Relaxed point defects in ZnO (P63mc)

Each is one defect in a periodic cell, named by the atoms that it adds and removes. Nearby atoms may have rearranged, and its site needn't be the most stable one. Unless it was free, the lattice is the bulk crystal's, which may come from another functional.

K in place of one Zn atom (KO36Zn35, charge +1), loosely relaxed in r2SCAN:
72
Lattice="9.7045 0 0 4.8523 8.4044 0 0 0 10.4244" pbc="T T T"
Zn 4.855 4.524 0.043
Zn 13.121 7.374 0.007
Zn 6.343 7.466 0.008
Zn 3.266 1.949 0.093
Zn 6.12 1.981 0.136
K 9.078 2.375 0.35
O 8.107 4.674 1.918
O 11.347 4.671 1.934
O 3.218 1.809 1.986
O 6.516 1.804 1.986
O 4.87 4.564 2.001
O 6.447 7.466 1.957
O 9.717 7.479 1.962
O 13.002 7.477 1.953
Zn 3.205 3.706 2.639
Zn 6.538 3.717 2.64
Zn 4.872 6.453 2.603
Zn 8.087 6.547 2.582
Zn 11.35 6.548 2.558
Zn 1.616 0.874 2.706
Zn 4.852 0.893 2.696
O 9.709 1.921 2.692
Zn 8.089 0.85 2.781
Zn 9.737 3.889 2.76
O 8.091 6.554 4.536
O 11.331 6.552 4.513
O 4.866 0.94 4.639
O 3.246 3.71 4.591
O 6.495 3.694 4.591
O 4.875 6.462 4.555
O 1.691 0.889 4.679
O 8.045 0.871 4.738
O 9.72 3.903 4.69
Zn 9.73 1.943 4.985
Zn 4.875 4.617 5.237
Zn 8.053 4.721 5.242
Zn 11.389 4.727 5.24
Zn 6.465 7.426 5.204
Zn 9.718 7.44 5.198
Zn 12.968 7.375 5.198
Zn 3.249 1.868 5.274
Zn 6.471 1.863 5.299
O 9.719 2.017 7.007
O 12.963 7.378 7.147
O 4.865 4.577 7.206
O 8.012 4.728 7.186
O 11.391 4.714 7.183
O 6.422 7.442 7.163
O 9.71 7.452 7.172
O 3.207 1.829 7.27
O 6.516 1.806 7.303
Zn 8.231 0.886 7.513
Zn 1.51 0.933 7.621
Zn 9.703 3.828 7.728
Zn 4.847 0.894 7.782
Zn 3.216 3.716 7.814
Zn 6.502 3.704 7.83
Zn 4.855 6.459 7.824
Zn 11.325 6.548 7.835
Zn 8.065 6.579 7.8
O 9.043 0.436 9.335
O 0.83 0.704 9.542
O 9.686 4.432 9.553
O 4.747 0.95 9.781
O 3.166 3.701 9.81
O 6.566 3.673 9.832
O 4.919 6.288 9.792
O 8.013 6.809 9.767
O 11.426 6.752 9.803
Zn 11.336 4.826 10.388
Zn 8.025 4.959 10.369
Zn 9.724 7.468 10.419

K in place of one Zn atom (KO36Zn35, atomic moments summing to 1 μB), loosely relaxed in r2SCAN:
72
Lattice="9.7045 0 0 4.8523 8.4044 0 0 0 10.4244" pbc="T T T"
K 9.698 1.845 0.192
O 9.712 7.47 1.949
O 3.227 1.864 1.959
O 6.496 1.858 1.958
O 4.863 4.669 1.957
O 8.114 4.654 1.962
O 11.318 4.656 1.958
O 6.474 7.488 1.96
O 12.948 7.484 1.957
Zn 4.857 0.932 2.567
Zn 3.242 3.734 2.575
Zn 6.483 3.731 2.573
Zn 4.86 6.539 2.574
Zn 8.093 6.533 2.566
Zn 11.324 6.534 2.569
Zn 1.682 0.898 2.72
Zn 8.038 0.895 2.726
O 9.712 1.859 2.665
Zn 9.716 3.79 2.72
O 4.864 0.926 4.536
O 3.262 3.744 4.546
O 6.47 3.742 4.545
O 4.865 6.528 4.547
O 8.109 6.542 4.537
O 11.326 6.542 4.539
O 1.701 0.896 4.695
O 8.027 0.893 4.7
O 9.718 3.819 4.694
Zn 9.717 1.87 5.064
Zn 3.29 1.891 5.205
Zn 6.437 1.891 5.205
Zn 4.866 4.673 5.208
Zn 8.06 4.696 5.208
Zn 11.375 4.694 5.206
Zn 6.489 7.425 5.209
Zn 12.949 7.423 5.208
Zn 9.718 7.472 5.198
O 9.699 1.855 7.129
O 3.278 1.893 7.162
O 6.432 1.89 7.163
O 4.864 4.666 7.185
O 8.054 4.683 7.164
O 11.375 4.68 7.163
O 6.476 7.422 7.165
O 12.949 7.415 7.166
O 9.713 7.467 7.178
Zn 1.635 0.927 7.704
Zn 8.07 0.917 7.7
Zn 9.715 3.742 7.705
Zn 4.854 0.926 7.827
Zn 3.251 3.734 7.825
Zn 6.48 3.733 7.825
Zn 4.867 6.531 7.823
Zn 8.099 6.531 7.835
Zn 11.324 6.528 7.828
O 7.768 0.739 9.592
O 1.927 0.776 9.596
O 9.728 4.082 9.595
O 4.853 0.928 9.793
O 3.258 3.743 9.805
O 6.49 3.729 9.809
O 4.864 6.544 9.806
O 8.095 6.54 9.797
O 11.323 6.535 9.794
Zn 3.256 1.867 10.405
Zn 6.453 1.852 10.405
Zn 4.876 4.677 10.412
Zn 8.114 4.691 10.402
Zn 11.337 4.683 10.404
Zn 12.928 7.447 10.404
Zn 6.501 7.477 10.402
Zn 9.707 7.466 10.394

K in place of one Zn atom (KO70Zn69, charge -1), loosely relaxed in r2SCAN:
140
Lattice="9.7045 5.6029 -5.2122 3.2348 11.2058 5.2122 11.322 -2.8015 5.2122" pbc="T T T"
O 8.078 4.673 -3.232
O 11.317 4.681 -3.23
Zn 6.467 3.725 -2.601
Zn 9.702 3.757 -2.601
O 9.696 7.469 -2.566
Zn 8.021 6.5 -2.49
Zn 11.372 6.504 -2.49
O 19.049 3.526 -0.777
O 6.468 3.724 -0.622
O 9.696 3.746 -0.625
O 12.907 3.726 -0.645
O 16.077 3.731 -0.634
O 14.574 6.541 -0.624
O 12.945 9.341 -0.627
O 11.334 12.151 -0.625
O 8.005 6.49 -0.509
O 11.396 6.496 -0.508
O 9.705 9.423 -0.508
Zn 9.697 7.467 -0.162
Zn 3.315 1.861 0.009
Zn 6.532 1.869 0.032
Zn 9.73 1.877 -0.012
Zn 12.965 1.866 -0.015
Zn 17.715 4.642 -0.004
Zn 4.865 4.676 0.003
Zn 14.496 4.676 0.008
Zn 12.977 7.489 0.03
Zn 16.192 7.46 0.015
Zn 11.356 10.294 0.03
Zn 14.55 10.269 0.029
Zn 12.938 13.093 0.016
Zn 8.078 4.631 0.061
Zn 11.314 4.635 0.056
Zn 6.432 7.482 0.061
Zn 8.053 10.284 0.057
O 9.682 1.873 1.95
O 12.981 1.883 1.946
O 9.703 7.471 1.899
O 4.846 -0.935 1.968
O 3.232 1.861 1.993
O 6.481 1.872 2.009
O 16.186 1.875 1.978
O 11.321 4.643 2.023
O 1.61 4.67 1.993
O 4.849 4.667 1.986
O 8.082 4.653 2.027
O 14.547 4.671 1.981
O 17.789 4.662 1.98
O 6.452 7.476 2.027
O 12.955 7.481 2.005
O 16.19 7.473 1.992
O 19.415 7.464 1.984
O 8.064 10.286 2.024
O 11.337 10.282 2.006
O 14.556 10.274 2
O 17.783 10.281 1.988
O 9.7 13.066 1.982
O 12.947 13.088 1.992
O 16.176 13.065 1.988
Zn 4.862 0.925 2.605
Zn 8.102 0.919 2.622
Zn 14.567 0.939 2.616
Zn 11.335 0.967 2.574
Zn 3.227 3.731 2.602
Zn 6.458 3.735 2.639
Zn 9.705 3.71 2.647
Zn 12.944 3.719 2.648
Zn 16.163 3.74 2.611
Zn 4.846 6.527 2.638
Zn 11.302 6.544 2.558
Zn 14.568 6.532 2.606
Zn 17.808 6.525 2.613
Zn 8.109 6.55 2.574
Zn 9.7 9.318 2.56
Zn 12.941 9.34 2.637
Zn 16.177 9.342 2.621
Zn 19.402 9.34 2.594
Zn 6.447 9.352 2.646
Zn 14.56 12.144 2.622
Zn 8.075 12.154 2.65
Zn 11.322 12.152 2.606
Zn 17.812 12.154 2.597
Zn 16.171 14.939 2.593
Zn 21.021 6.6 2.723
O 11.339 1.347 4.444
O 5.218 11.948 4.444
O 11.321 6.543 4.547
O 9.711 9.334 4.548
O 8.101 0.924 4.603
O 14.567 0.939 4.601
O 6.456 3.731 4.614
O 16.164 3.739 4.589
O 9.668 3.8 4.609
O 12.988 3.82 4.609
O 4.842 6.528 4.613
O 8.098 6.544 4.564
O 17.796 6.524 4.589
O 14.581 6.564 4.574
O 6.509 9.274 4.608
O 12.949 9.343 4.608
O 19.384 9.317 4.568
O 3.233 9.353 4.603
O 16.176 9.357 4.594
O 8.184 12.139 4.61
O 11.358 12.148 4.574
O 14.574 12.132 4.595
O 17.805 12.149 4.564
O 20.974 12.057 4.578
Zn 9.696 1.924 5.214
Zn 12.974 1.941 5.221
Zn 8.06 4.7 5.222
Zn 11.322 4.677 5.196
Zn 14.59 4.722 5.243
Zn 6.483 7.432 5.222
Zn 9.715 7.476 5.192
Zn 12.939 7.457 5.182
Zn 16.194 7.489 5.2
Zn 4.897 10.235 5.212
Zn 21.003 10.215 5.22
Zn 8.095 10.268 5.196
Zn 11.311 10.278 5.183
Zn 14.557 10.272 5.244
Zn 17.802 10.296 5.196
Zn 22.582 13.019 5.208
Zn 19.422 13.08 5.206
K 11.321 -0.933 5.365
O 12.939 7.434 7.148
O 11.29 10.29 7.148
O 11.316 4.665 7.18
O 14.565 4.676 7.22
O 16.166 7.449 7.162
O 9.716 7.478 7.171
O 14.556 10.272 7.229
O 17.825 10.301 7.158
Zn 12.935 3.748 7.817
Zn 11.325 6.537 7.821
Zn 14.551 6.555 7.834
Zn 9.707 9.342 7.822
Zn 12.903 9.317 7.776
Zn 16.209 9.333 7.786
